Relaxed structures from a DFT study of these cases:
- the reaction C2H3O2* + H2O → AcOH + OH* at a full inhibitor layer of acetic acid (bound by AcOH + OH* → C2H3O2* + H2O; 3.4 per nm²) on amorphous SiO2 with 4.1 OH per nm²
- H2O adsorbed on a full inhibitor layer of acetic acid (bound by AcOH + OH* → C2H3O2* + H2O; 3.4 per nm²) on amorphous SiO2 with 4.1 OH per nm²

They can include metastable forms and reference structures, such as a clean host or a free molecule. Learned potentials proposed many of the starting structures, and made any amorphous part.

A slab (C10H24O66Si29), relaxed in r2SCAN+rVV10 with the first 34 atoms held:
129
Lattice="12.0481 0 0 -0.1842 12.0409 0 0 0 30" pbc="T T F"
H 6.495 8.504 6
H 1.397 2.37 6.221
H 5.891 4.253 6.189
H 11.44 11.547 6.235
O 0.269 11.591 6.618
O 0.771 2.226 6.933
O 8.161 3.645 7.092
H 10.633 4.226 7.212
Si 6.606 3.958 7.436
Si 6.571 8.685 7.449
Si 0.771 0.764 7.654
O 7.192 10.182 7.744
H 2.94 4.14 7.884
Si 9.444 3.98 8.027
O 5.941 2.668 8.148
O 7.549 7.546 8.092
O 5.076 8.57 8.086
O 2.237 0.405 8.21
O 6.488 5.182 8.481
O 9.145 0.083 8.704
O 11.695 0.874 8.784
O 9.067 5.368 8.81
O 3.884 10.753 8.875
O 9.703 2.679 8.951
Si 7.654 6.183 8.968
Si 7.948 10.878 9.001
Si 3.326 0.06 9.346
Si 10.2 1.178 9.301
Si 4.285 9.267 9.312
O 8.806 9.659 9.647
O 2.968 8.441 9.835
O 6.863 11.426 10.101
O 5.329 9.28 10.562
O 2.308 11.819 10.685
Si 3.004 4.3 9.328
O 2.999 5.894 9.464
O 4.471 1.164 9.658
Si 5.351 2.519 9.655
O 4.374 3.749 9.988
O 1.795 3.587 10.139
O 7.309 6.452 10.519
Si 2.844 7.023 10.58
O 6.539 2.635 10.763
O 10.333 1.11 10.91
Si 9.2 9.478 11.216
O 1.409 6.782 11.3
O 10.679 10.018 11.5
O 11.744 3.282 11.567
O 4.136 7.029 11.576
Si 1.317 3.318 11.668
O 9.009 7.964 11.73
Si 7.108 11.483 11.709
O 9.037 3.188 11.76
Si 10.454 2.386 11.916
Si 4.973 8.394 11.918
Si 7.595 2.463 11.97
Si 7.67 7.076 11.957
Si 2.004 0.295 12.135
O 7.903 0.88 12.087
O 8.19 10.373 12.091
O 1.981 1.929 12.21
O 0.308 11.837 12.31
O 6.412 7.955 12.518
O 1.743 4.578 12.623
O 5.872 11.242 12.729
Si 1.21 6.113 12.779
Si 11.403 10.651 12.798
O 3.988 9.236 12.881
O 7.996 5.922 13.032
O 2.769 11.603 13.225
O 10.698 1.882 13.429
O 7.049 2.866 13.446
O 11.744 6.085 13.393
O 0.209 9.411 13.384
O 1.94 7.246 13.702
O 10.328 11.312 13.851
Si 3.356 10.279 13.95
Si 1.142 8.512 14.356
Si 5.901 11.342 14.366
Si 10.206 0.755 14.458
Si 8.47 5.87 14.573
O 6.119 0.843 14.782
Si 7.287 1.951 14.774
H 5.127 4.139 14.772
O 9.703 6.911 14.82
O 8.685 1.133 14.862
Si 11.271 6.558 14.885
O 2.276 9.518 14.898
O 7.22 10.496 14.892
O 4.549 10.707 14.942
O 8.922 4.382 14.958
O 1 0.447 15.197
O 7.161 6.438 15.424
O 0.091 7.838 15.403
H 4.461 2.71 15.547
O 1.527 4.924 15.547
C 4.863 3.707 15.741
H 9.148 9.161 15.73
O 10.962 0.822 15.934
H 9.102 4.234 15.933
O 11.431 5.365 16.022
C 0.217 0.485 16.112
O 7.074 2.801 16.152
H 4.108 4.326 16.217
C 0.55 4.711 16.225
C 7.546 10.517 16.22
H 5.548 8.226 16.262
C 8.855 9.859 16.509
C 6.086 3.615 16.593
H 9.608 10.649 16.568
C 7.182 6.916 16.69
O 6.834 11.046 17.034
C 5.897 7.574 17.063
H 5.148 6.79 17.199
H 11.59 3.173 17.29
H 1.346 3.113 17.371
C 0.465 3.748 17.359
O 8.148 6.806 17.409
C 0.528 0.143 17.532
H 8.809 9.369 17.478
O 6.262 4.21 17.628
O 9.191 4.175 17.593
H 1.603 0.15 17.69
H -0.032 11.176 17.726
H 8.276 3.945 17.826
H 9.212 5.13 17.754
H 6.014 8.128 17.99
H 0.017 0.814 18.22
H 0.406 4.312 18.293

A slab (C10H24O66Si29), relaxed in r2SCAN+rVV10 with the first 34 atoms held:
129
Lattice="12.0481 0 0 -0.1842 12.0409 0 0 0 30" pbc="T T F"
H 6.495 8.504 6
H 1.397 2.37 6.221
H 5.891 4.253 6.189
H 11.44 11.547 6.235
O 0.269 11.591 6.618
O 0.771 2.226 6.933
O 8.161 3.645 7.092
H 10.633 4.226 7.212
Si 6.606 3.958 7.436
Si 6.571 8.685 7.449
Si 0.771 0.764 7.654
O 7.192 10.182 7.744
H 2.94 4.14 7.884
Si 9.444 3.98 8.027
O 5.941 2.668 8.148
O 7.549 7.546 8.092
O 5.076 8.57 8.086
O 2.237 0.405 8.21
O 6.488 5.182 8.481
O 9.145 0.083 8.704
O 11.695 0.874 8.784
O 9.067 5.368 8.81
O 3.884 10.753 8.875
O 9.703 2.679 8.951
Si 7.654 6.183 8.968
Si 7.948 10.878 9.001
Si 3.326 0.06 9.346
Si 10.2 1.178 9.301
Si 4.285 9.267 9.312
O 8.806 9.659 9.647
O 2.968 8.441 9.835
O 6.863 11.426 10.101
O 5.329 9.28 10.562
O 2.308 11.819 10.685
Si 3.006 4.3 9.326
O 3.011 5.895 9.462
O 4.471 1.163 9.659
Si 5.35 2.519 9.652
O 4.373 3.747 9.988
O 1.794 3.587 10.132
O 7.321 6.451 10.522
Si 2.844 7.022 10.577
O 6.547 2.637 10.746
O 10.333 1.112 10.91
Si 9.196 9.484 11.219
O 1.403 6.775 11.284
O 10.671 10.033 11.505
O 11.745 3.285 11.561
O 4.131 7.034 11.581
Si 1.319 3.32 11.661
O 9.015 7.972 11.739
Si 7.106 11.494 11.707
O 9.04 3.193 11.757
Si 10.456 2.389 11.915
Si 4.981 8.39 11.922
Si 7.596 2.474 11.958
Si 7.686 7.068 11.963
Si 1.999 0.297 12.133
O 7.905 0.89 12.083
O 8.178 10.375 12.093
O 1.978 1.929 12.207
O 0.302 11.845 12.319
O 6.418 7.934 12.52
O 1.746 4.581 12.612
O 5.864 11.27 12.725
Si 1.211 6.116 12.768
Si 11.389 10.665 12.807
O 4.015 9.242 12.897
O 8.047 5.911 13.024
O 2.757 11.598 13.225
O 10.706 1.884 13.427
O 7.024 2.893 13.419
O 11.748 6.076 13.394
O 0.181 9.426 13.411
O 1.929 7.271 13.672
O 10.303 11.325 13.852
Si 3.355 10.281 13.954
Si 1.13 8.517 14.355
Si 5.886 11.374 14.358
Si 10.182 0.771 14.454
Si 8.529 5.732 14.55
O 6.112 0.873 14.784
O 8.659 1.161 14.833
Si 7.267 1.999 14.753
O 9.028 4.233 14.817
Si 11.311 6.509 14.908
O 9.725 6.786 14.912
O 2.274 9.515 14.896
O 7.19 10.505 14.89
O 4.535 10.746 14.948
O 0.95 0.349 15.292
O 7.192 6.209 15.423
O 0.095 7.82 15.407
O 1.677 5.015 15.47
H 9.31 3.982 15.747
O 10.905 0.829 15.944
H 9.567 10.035 15.897
O 11.572 5.305 16.016
O 6.983 2.902 16.082
C 0.137 0.457 16.176
C 0.739 4.726 16.173
H 8.55 8.652 16.16
C 7.523 10.516 16.211
C 8.724 9.677 16.491
H 4.519 3.038 16.84
H 5.013 6.249 16.782
C 7.142 6.285 16.763
H 4.856 1.315 16.891
H 5.717 7.845 16.919
O 6.891 11.145 17.021
H 1.652 3.116 17.207
C 5.827 6.807 17.245
C 6.531 2.518 17.312
H 11.891 3.159 17.288
O 9.644 3.599 17.315
C 0.764 3.739 17.289
C 5.064 2.267 17.386
O 8.075 5.979 17.473
C 0.385 0.174 17.622
H 9.453 4.494 17.63
H 8.958 9.7 17.551
H 8.898 3.077 17.672
H 1.452 0.154 17.822
H 11.83 11.23 17.848
O 7.296 2.456 18.24
H 0.788 4.284 18.236
H 11.917 0.894 18.255
H 5.774 6.755 18.328
H 4.75 2.218 18.425

A slab (C10H22O65Si29), relaxed in r2SCAN+rVV10 with the first 34 atoms held:
126
Lattice="12.0481 0 0 -0.1842 12.0409 0 0 0 30" pbc="T T F"
H 6.495 8.504 6
H 1.397 2.37 6.221
H 5.891 4.253 6.189
H 11.44 11.547 6.235
O 0.269 11.591 6.618
O 0.771 2.226 6.933
O 8.161 3.645 7.092
H 10.633 4.226 7.212
Si 6.606 3.958 7.436
Si 6.571 8.685 7.449
Si 0.771 0.764 7.654
O 7.192 10.182 7.744
H 2.94 4.14 7.884
Si 9.444 3.98 8.027
O 5.941 2.668 8.148
O 7.549 7.546 8.092
O 5.076 8.57 8.086
O 2.237 0.405 8.21
O 6.488 5.182 8.481
O 9.145 0.083 8.704
O 11.695 0.874 8.784
O 9.067 5.368 8.81
O 3.884 10.753 8.875
O 9.703 2.679 8.951
Si 7.654 6.183 8.968
Si 7.948 10.878 9.001
Si 3.326 0.06 9.346
Si 10.2 1.178 9.301
Si 4.285 9.267 9.312
O 8.806 9.659 9.647
O 2.968 8.441 9.835
O 6.863 11.426 10.101
O 5.329 9.28 10.562
O 2.308 11.819 10.685
Si 2.998 4.299 9.332
O 2.99 5.894 9.472
O 4.472 1.165 9.66
Si 5.352 2.522 9.658
O 4.37 3.749 9.985
O 1.792 3.597 10.159
O 7.305 6.465 10.512
Si 2.849 7.026 10.584
O 6.531 2.651 10.775
O 10.325 1.095 10.908
Si 9.208 9.48 11.211
O 1.411 6.804 11.309
O 10.698 9.997 11.468
O 11.731 3.263 11.567
O 4.139 7.031 11.58
Si 1.3 3.309 11.679
O 9.017 7.97 11.73
Si 7.108 11.48 11.712
O 9.038 3.171 11.777
Si 10.45 2.358 11.927
Si 7.683 7.075 11.95
Si 4.985 8.392 11.923
Si 7.588 2.464 11.983
Si 2.004 0.291 12.135
O 7.892 0.881 12.074
O 8.206 10.382 12.091
O 1.975 1.926 12.221
O 0.308 11.831 12.289
O 6.422 7.943 12.52
O 1.688 4.576 12.652
Si 1.163 6.118 12.763
Si 11.441 10.611 12.762
O 5.886 11.241 12.753
O 4.005 9.229 12.897
O 8.046 5.899 12.982
O 2.761 11.585 13.222
O 0.286 9.375 13.299
O 10.729 1.815 13.42
O 11.691 6.137 13.356
O 7.054 2.847 13.473
O 1.921 7.165 13.765
O 10.366 11.228 13.839
Si 3.353 10.271 13.959
Si 1.141 8.488 14.349
Si 10.239 0.674 14.435
Si 5.894 11.354 14.39
Si 8.52 5.713 14.508
O 9.119 4.234 14.679
O 6.133 0.852 14.821
O 8.7 1.018 14.783
Si 7.344 1.911 14.774
Si 11.261 6.544 14.89
O 9.67 6.798 14.912
O 2.283 9.481 14.898
O 7.164 10.453 14.944
O 4.529 10.734 14.956
O 0.989 0.265 15.214
O 7.146 6.096 15.357
O 0.031 7.874 15.369
H 9.371 3.893 15.564
O 11.733 5.258 15.817
H 9.539 9.774 15.774
O 10.965 0.744 15.922
C 0.21 0.403 16.125
O 7.213 2.752 16.181
C 7.603 10.521 16.233
H 8.416 8.558 16.304
C 8.734 9.585 16.486
H 4.903 5.928 16.72
C 7.02 6.014 16.699
H 5.551 7.551 16.8
O 9.279 2.971 17.025
O 7.105 11.266 17.04
C 8.097 2.784 17.207
C 11.666 5.311 17.182
C 5.697 6.532 17.162
H 1.181 3.879 17.393
O 7.891 5.565 17.402
H 11.592 3.244 17.546
H 9.087 9.687 17.508
C 0.525 0.189 17.569
H 1.601 0.194 17.719
C 0.192 4.082 17.804
O 11.185 6.25 17.757
H -0.053 11.252 17.858
H 0.03 0.933 18.191
H 5.639 6.502 18.246
C 7.457 2.557 18.527
H 7.148 1.509 18.572
H 6.561 3.171 18.612
H 0.234 4.198 18.883
H 8.155 2.783 19.327

A slab (C8H20O64Si29), relaxed in r2SCAN+rVV10 with the first 34 atoms held:
121
Lattice="12.0481 0 0 -0.1842 12.0409 0 0 0 30" pbc="T T F"
H 6.495 8.504 6
H 1.397 2.37 6.221
H 5.891 4.253 6.189
H 11.44 11.547 6.235
O 0.269 11.591 6.618
O 0.771 2.226 6.933
O 8.161 3.645 7.092
H 10.633 4.226 7.212
Si 6.606 3.958 7.436
Si 6.571 8.685 7.449
Si 0.771 0.764 7.654
O 7.192 10.182 7.744
H 2.94 4.14 7.884
Si 9.444 3.98 8.027
O 5.941 2.668 8.148
O 7.549 7.546 8.092
O 5.076 8.57 8.086
O 2.237 0.405 8.21
O 6.488 5.182 8.481
O 9.145 0.083 8.704
O 11.695 0.874 8.784
O 9.067 5.368 8.81
O 3.884 10.753 8.875
O 9.703 2.679 8.951
Si 7.654 6.183 8.968
Si 7.948 10.878 9.001
Si 3.326 0.06 9.346
Si 10.2 1.178 9.301
Si 4.285 9.267 9.312
O 8.806 9.659 9.647
O 2.968 8.441 9.835
O 6.863 11.426 10.101
O 5.329 9.28 10.562
O 2.308 11.819 10.685
Si 3.002 4.298 9.33
O 2.998 5.893 9.468
O 4.472 1.164 9.66
Si 5.353 2.52 9.657
O 4.372 3.748 9.986
O 1.795 3.593 10.154
O 7.306 6.459 10.518
Si 2.854 7.025 10.58
O 6.537 2.648 10.768
O 10.333 1.099 10.907
Si 9.198 9.466 11.215
O 1.419 6.797 11.305
O 10.69 9.979 11.476
O 11.74 3.274 11.572
O 4.139 7.034 11.58
Si 1.31 3.31 11.677
O 9 7.958 11.742
Si 7.11 11.481 11.71
O 9.046 3.174 11.763
Si 10.458 2.366 11.923
Si 4.975 8.4 11.924
Si 7.597 2.467 11.971
Si 7.659 7.069 11.966
Si 1.999 0.288 12.134
O 7.896 0.883 12.073
O 8.203 10.381 12.091
O 1.971 1.921 12.22
O 0.304 11.821 12.285
O 6.411 7.963 12.522
O 1.724 4.571 12.645
O 5.881 11.246 12.744
Si 1.197 6.111 12.763
Si 11.438 10.601 12.763
O 3.99 9.241 12.889
O 7.952 5.906 13.033
O 2.753 11.592 13.228
O 0.285 9.369 13.304
O 10.737 1.811 13.413
O 11.731 6.104 13.362
O 7.068 2.859 13.46
O 1.941 7.174 13.758
O 10.363 11.226 13.84
Si 3.348 10.277 13.961
Si 1.151 8.486 14.349
Si 10.239 0.674 14.426
Si 5.888 11.361 14.379
Si 8.535 5.703 14.524
O 9.253 4.255 14.587
O 6.128 0.861 14.803
O 8.704 1.032 14.78
Si 7.341 1.913 14.752
O 9.687 6.835 14.825
Si 11.263 6.548 14.865
O 2.282 9.487 14.903
O 7.163 10.47 14.935
O 4.528 10.742 14.952
O 0.972 0.218 15.229
O 0.045 7.864 15.37
H 9.411 3.874 15.475
O 7.332 5.929 15.591
H 9.54 9.755 15.749
O 10.957 0.757 15.92
O 11.715 5.306 15.87
C 0.193 0.386 16.133
O 7.214 2.758 16.152
H 8.382 8.556 16.236
C 7.62 10.535 16.214
H 7.608 6.093 16.496
C 8.727 9.567 16.453
O 9.227 3.144 17.049
O 7.159 11.3 17.025
C 8.066 2.822 17.189
C 11.325 5.252 17.168
H 11.893 3.227 17.363
H 9.078 9.638 17.478
C 0.496 0.182 17.582
O 10.505 6.009 17.625
H 1.57 0.16 17.736
C -0.021 4.161 17.907
H 1.048 4.377 17.937
H -0.111 11.259 17.879
H 0.018 0.945 18.194
H 7.205 1.399 18.459
C 7.431 2.468 18.487
H 6.482 2.994 18.591
H 11.627 4.076 18.912
H 8.098 2.693 19.313

A slab (C8H20O64Si29), relaxed in r2SCAN+rVV10 with the first 34 atoms held:
121
Lattice="12.0481 0 0 -0.1842 12.0409 0 0 0 30" pbc="T T F"
H 6.495 8.504 6
H 1.397 2.37 6.221
H 5.891 4.253 6.189
H 11.44 11.547 6.236
O 0.269 11.59 6.618
O 0.771 2.226 6.933
O 8.161 3.645 7.092
H 10.634 4.226 7.212
Si 6.606 3.958 7.436
Si 6.571 8.685 7.449
Si 0.771 0.764 7.654
O 7.192 10.182 7.744
H 2.94 4.14 7.884
Si 9.444 3.98 8.027
O 5.941 2.668 8.148
O 7.549 7.546 8.092
O 5.076 8.57 8.086
O 2.237 0.405 8.21
O 6.488 5.182 8.481
O 9.145 0.083 8.704
O 11.695 0.874 8.784
O 9.067 5.368 8.81
O 3.884 10.753 8.875
O 9.703 2.679 8.951
Si 7.654 6.183 8.968
Si 7.948 10.878 9.001
Si 3.326 0.06 9.347
Si 10.2 1.178 9.301
Si 4.285 9.267 9.312
O 8.806 9.659 9.647
O 2.968 8.441 9.835
O 6.863 11.426 10.101
O 5.329 9.28 10.562
O 2.308 11.819 10.685
Si 3.001 4.298 9.331
O 3.001 5.893 9.468
O 4.472 1.164 9.66
Si 5.352 2.52 9.656
O 4.37 3.747 9.987
O 1.794 3.596 10.156
O 7.307 6.463 10.515
Si 2.853 7.025 10.58
O 6.534 2.647 10.769
O 10.328 1.094 10.907
Si 9.2 9.473 11.214
O 1.413 6.8 11.297
O 10.69 9.99 11.477
O 11.732 3.268 11.564
O 4.138 7.032 11.583
Si 1.302 3.309 11.677
O 9.009 7.965 11.738
Si 7.105 11.48 11.712
O 9.042 3.168 11.764
Si 10.454 2.36 11.925
Si 4.98 8.396 11.924
Si 7.593 2.464 11.972
Si 7.675 7.069 11.96
Si 1.998 0.287 12.134
O 7.893 0.881 12.078
O 8.198 10.378 12.091
O 1.969 1.922 12.219
O 0.303 11.821 12.289
O 6.414 7.944 12.524
O 1.698 4.575 12.646
O 5.877 11.252 12.747
Si 1.171 6.117 12.753
Si 11.436 10.604 12.769
O 4.003 9.235 12.898
O 8.005 5.899 13.007
O 2.752 11.585 13.224
O 11.699 6.138 13.336
O 0.277 9.369 13.311
O 10.74 1.805 13.413
O 7.054 2.857 13.459
O 1.928 7.166 13.754
O 10.361 11.226 13.846
Si 3.348 10.273 13.962
Si 10.243 0.675 14.433
Si 1.141 8.48 14.352
Si 5.888 11.361 14.386
O 9.253 4.205 14.542
Si 8.548 5.661 14.513
O 6.135 0.861 14.815
O 8.709 1.041 14.786
Si 7.347 1.915 14.757
Si 11.271 6.523 14.874
O 9.685 6.768 14.909
O 2.281 9.477 14.899
O 7.153 10.456 14.932
O 4.521 10.75 14.955
O 0.979 0.225 15.228
H 9.457 3.843 15.43
H 6.51 5.492 15.393
O 0.039 7.85 15.372
O 7.362 5.881 15.601
H 9.428 9.524 15.697
O 11.782 5.233 15.78
O 10.964 0.754 15.925
C 0.198 0.371 16.134
O 7.197 2.798 16.136
C 7.613 10.506 16.217
H 8.208 8.48 16.381
C 8.656 9.472 16.466
O 9.228 3.17 17.011
O 7.195 11.306 17.015
C 11.617 5.202 17.132
C 8.048 2.947 17.17
H 11.743 3.111 17.322
H 1.249 3.933 17.442
H 9.082 9.598 17.457
C 0.493 0.125 17.577
H 1.567 0.093 17.736
C 0.198 3.988 17.73
O 11.019 6.064 17.72
H -0.119 11.196 17.846
H 0.017 0.872 18.209
C 7.377 2.811 18.49
H 6.473 3.418 18.51
H 7.071 1.768 18.601
H 0.094 4.007 18.811
H 8.054 3.094 19.29
